Relaxed surfaces of Mo2S6Si (Cmm2)

Miller indices refer to the conventional cell with roughly a = 6.1 Å, b = 23.4 Å, c = 5.5 Å. A slab's termination, or an adsorbate's site, needn't be the most stable one. Unless it was free, the lattice is the bulk crystal's, which may come from another functional.

A (010) slab (4 Mo, 12 S and 2 Si atoms), relaxed in r2SCAN+rVV10 with the first 6 atoms held:
18
Lattice="5.5399 0 0 0 6.0962 0 0 0 23.1736" pbc="T T F"
S 0.177 0 9.5
S 3.493 3.048 9.499
S 1.853 0 12.738
S 4.618 1.522 12.739
S 1.841 3.048 12.74
S 4.618 4.574 12.739
S 3.507 0 7.278
S 0.17 3.048 7.28
Si 4.606 1.524 8.392
Si 4.606 4.572 8.392
Mo 0.016 0 14.31
Mo 2.784 1.524 14.311
Mo 0.011 3.048 14.313
Mo 2.784 4.572 14.311
S 1.849 0 15.882
S 4.617 1.523 15.883
S 1.847 3.048 15.883
S 4.617 4.573 15.883

A (130) slab (24 Mo, 72 S and 12 Si atoms), relaxed in r2SCAN+rVV10:
108
Lattice="11.0798 0 0 0 14.9534 0 0 0 29.0504" pbc="T T F"
S 2.026 4.884 6.392
S 7.576 5.174 6.718
S 4.567 6.903 7.299
S 10.142 7.688 7.258
Mo 0.181 5.673 7.352
Si 2.806 14.137 7.963
Mo 2.317 6.377 8.279
Mo 8.313 6.405 8.268
S 10.438 14.483 8.379
S 3.003 1.336 8.486
S 1.794 8.614 8.48
S 7.367 8.573 8.472
S 4.572 5.293 8.573
S 10.124 5.117 9.276
S 4.53 13.54 9.257
Mo 5.581 7.351 9.499
Mo 11.035 7.419 9.575
S 0.906 13.601 9.604
S 4.612 9.513 9.745
S 10.126 9.608 9.838
Si 4.198 0.514 10.017
Si 10.822 0.344 10.263
S 7.369 6.062 10.419
S 1.772 6.045 10.489
S 5.814 1.836 10.563
S 0.516 2.263 10.594
Mo 2.777 8.283 10.709
Mo 8.306 8.324 10.738
S 1.861 10.489 11.05
S 7.369 10.517 11.054
S 4.621 7.057 11.65
S 10.117 7.121 11.75
S 9.487 0.152 11.877
S 3.295 0.365 11.979
Mo 5.52 9.27 11.972
Mo 11.071 9.296 12.017
Si 4.642 1.957 12.339
S 4.604 11.466 12.311
S 10.144 11.487 12.34
Si 10.406 2.035 12.373
S 3.657 3.841 12.649
S 9.073 3.63 12.795
S 1.854 8.039 12.923
S 7.368 8.051 12.929
Mo 2.767 10.23 13.256
Mo 8.296 10.241 13.263
S 1.83 12.422 13.588
S 7.369 12.429 13.593
S 5.741 1.87 14.165
S 0.466 2.028 14.167
S 4.607 8.979 14.171
S 10.142 9.011 14.212
Si 4.731 3.721 14.474
Mo 5.528 11.171 14.512
Mo 11.068 11.197 14.538
Si 10.271 3.693 14.577
S 4.602 13.356 14.839
S 6.006 5.386 14.883
S 0.202 5.544 14.885
S 10.147 13.388 14.88
S 1.829 9.938 15.457
S 7.37 9.946 15.462
Mo 2.756 12.127 15.787
Mo 8.307 12.138 15.795
S 1.829 14.317 16.122
S 7.394 14.329 16.128
S 3.533 3.784 16.255
S 9.197 3.573 16.402
Si 4.866 5.379 16.678
Si 10.182 5.457 16.712
S 4.604 10.88 16.71
S 10.144 10.902 16.74
Mo 5.531 13.072 17.033
S 8.835 7.049 17.071
Mo 11.06 13.097 17.078
S 3.947 7.262 17.173
S 4.577 0.293 17.301
S 10.161 0.357 17.4
S 1.829 11.851 17.996
S 7.4 11.879 18.001
Mo 2.766 14.043 18.312
Mo 8.317 14.085 18.342
S 6.056 5.151 18.457
S 0.274 5.578 18.487
S 1.829 1.352 18.632
S 7.312 1.369 18.562
Si 5.282 7.07 18.787
Si 9.738 6.9 19.033
S 4.587 12.759 19.213
S 10.152 12.855 19.305
S 6.445 8.767 19.447
Mo 5.495 14.948 19.476
Mo 0.041 0.064 19.551
S 4.584 2.297 19.774
S 10.07 8.828 19.794
S 10.112 2.121 20.478
S 8.543 6.079 20.565
S 1.827 13.795 20.578
S 7.334 13.754 20.571
S 4.898 7.885 20.672
Mo 2.774 1.009 20.782
Mo 7.856 1.037 20.771
Si 8.345 8.23 21.087
Mo 5.721 1.741 21.699
S 10.107 0.511 21.751
S 4.602 14.679 21.793
S 2.036 2.241 22.333
S 7.566 2.53 22.658

A (061) slab (16 Mo, 48 S and 8 Si atoms), relaxed in r2SCAN+rVV10 with the first 28 atoms held:
72
Lattice="6.0962 0 0 3.0481 20.401 0 0 0 27.3079" pbc="T T F"
S 1.522 8.524 11.729
S 4.574 8.524 11.729
S 6.096 14.02 11.792
Si 4.572 15.567 12.047
Si 7.62 15.567 12.047
S 6.096 17.113 12.302
S 1.522 2.188 12.38
S 4.574 2.188 12.38
Mo 1.524 4.593 12.598
Mo 4.572 4.593 12.598
S 3.048 6.273 13.33
S 6.096 6.264 13.339
S 3.048 15.302 13.592
S 3.048 11.32 13.716
S 3.048 20.328 13.989
S 6.096 20.339 13.984
Mo 3.048 2.34 14.202
Mo 6.096 2.335 14.206
S 1.522 4.011 14.941
S 4.574 4.011 14.941
S 6.096 9.507 15.004
Si 4.572 11.054 15.26
Si 7.62 11.054 15.26
S 6.096 12.6 15.514
S 4.571 18.076 15.593
S 7.622 18.076 15.593
Mo 1.524 0.08 15.811
Mo 4.572 0.08 15.811
S 3.048 19.982 7.399
S 3.048 9.04 7.514
S 6.096 9.042 7.517
S 4.573 13.008 7.654
S 7.619 13.008 7.654
Mo 3.048 11.321 7.981
Mo 6.096 11.321 7.992
S 6.096 18.213 8.652
Si 4.573 19.755 8.946
Si 7.62 19.755 8.946
S 3.048 0.897 9.217
S 1.523 6.725 9.151
S 4.573 6.725 9.151
Mo 1.525 9.119 9.389
Mo 4.571 9.119 9.389
S 6.096 10.844 10.199
S 3.048 10.86 10.186
S 3.048 15.75 10.489
S 3.048 19.556 10.503
S 6.096 4.448 10.772
S 3.048 4.453 10.771
Mo 3.048 6.858 10.982
Mo 6.096 6.855 10.986
S 3.048 1.757 16.549
S 6.096 1.751 16.551
S 3.048 7.049 16.808
S 3.048 10.862 16.817
S 6.096 15.745 17.13
S 3.048 15.753 17.207
Mo 3.048 18.21 17.405
Mo 6.096 18.205 17.412
S 6.096 5.288 18.083
S 4.57 19.875 18.153
S 7.622 19.875 18.153
Si 1.524 6.827 18.362
Si 4.572 6.827 18.362
S 6.096 8.368 18.663
Mo 4.645 15.938 18.953
Mo 7.547 15.938 18.953
S 3.048 17.504 19.762
S 6.096 17.562 19.81
S 3.048 6.584 19.907
S 5.008 14.066 20.165
S 7.184 14.066 20.165

A (041) slab (12 Mo, 36 S and 6 Si atoms), relaxed in r2SCAN+rVV10 with the first 18 atoms held:
54
Lattice="6.0962 0 0 3.0481 16.2095 0 0 0 25.8004" pbc="T T F"
S 3.048 13.547 11.334
Mo 1.524 6.732 11.571
Mo 4.572 6.732 11.571
S 1.522 4.332 11.835
S 4.574 4.332 11.835
S 3.048 8.524 11.956
S 6.096 8.517 11.966
S 6.096 15.159 12.843
Si 4.572 13.593 12.9
Si 7.62 13.593 12.9
S 6.096 12.026 12.956
Mo 3.048 4.842 13.59
Mo 6.096 4.838 13.595
S 3.048 2.445 13.852
S 6.096 2.435 13.86
S 1.522 6.627 13.984
S 4.574 6.627 13.984
S 3.048 13.64 14.467
S 6.096 10.752 6.007
S 6.096 0.464 7.45
S 3.048 12.149 7.408
S 1.559 8.156 7.743
S 4.537 8.156 7.743
Mo 4.573 10.461 7.693
Mo 7.619 10.461 7.693
S 3.048 2.251 8.878
Si 1.523 0.693 8.998
Si 4.573 0.693 8.998
S 6.096 15.331 9.09
Mo 6.096 8.622 9.547
Mo 3.048 8.657 9.57
S 3.048 6.248 9.803
S 6.096 6.224 9.804
S 4.611 10.469 9.99
S 7.581 10.469 9.99
S 6.096 0.962 10.545
S 3.048 9.984 15.241
Mo 1.525 2.939 15.609
Mo 4.571 2.939 15.609
S 1.523 0.468 15.88
S 4.573 0.468 15.88
S 3.048 4.723 16.007
S 6.096 4.719 16.011
S 6.096 11.763 16.73
Si 4.572 10.192 16.798
Si 7.62 10.192 16.798
S 6.096 8.63 16.888
Mo 3.048 1.02 17.603
Mo 6.096 1.021 17.605
S 1.525 2.772 18.091
S 4.571 2.772 18.091
S 3.048 10.367 18.351
S 3.048 15.71 19.126
S 6.096 15.715 19.128
